Relaxed structures from a DFT study of the gas-phase addition WOCl4 + NH3 → W(NH2)(OH)Cl4

They can include metastable forms and fragments. Learned potentials proposed many of the starting structures.

A free molecule (4 Cl, 3 H, 1 N, 1 O and 1 W atoms, singlet), relaxed in ωB97X-D3(BJ):
10
pbc="F F F"
W 0.14 0.205 0.3
Cl 0.103 2.097 1.702
Cl 1.905 -0.423 1.64
Cl -1.255 -1.108 1.552
Cl 1.626 1.011 -1.242
N 0.113 -1.323 -0.886
H -0.421 -2.162 -0.706
H 0.647 -1.377 -1.742
O -1.291 1.112 -0.489
H -1.567 1.966 -0.128

The reactants' complex (4 Cl, 3 H, 1 N, 1 O and 1 W atoms, singlet), relaxed in ωB97X-D3(BJ):
10
pbc="F F F"
W 0.47 0.802 0.049
Cl 2.017 -0.575 1.065
Cl -1.356 1.532 -1.158
Cl 1.826 2.536 -0.364
Cl 1.057 -0.391 -1.97
O -0.22 1.248 1.519
N -0.806 -1.07 0.205
H -1.409 -1.133 -0.61
H -1.377 -1.062 1.047
H -0.202 -1.887 0.217
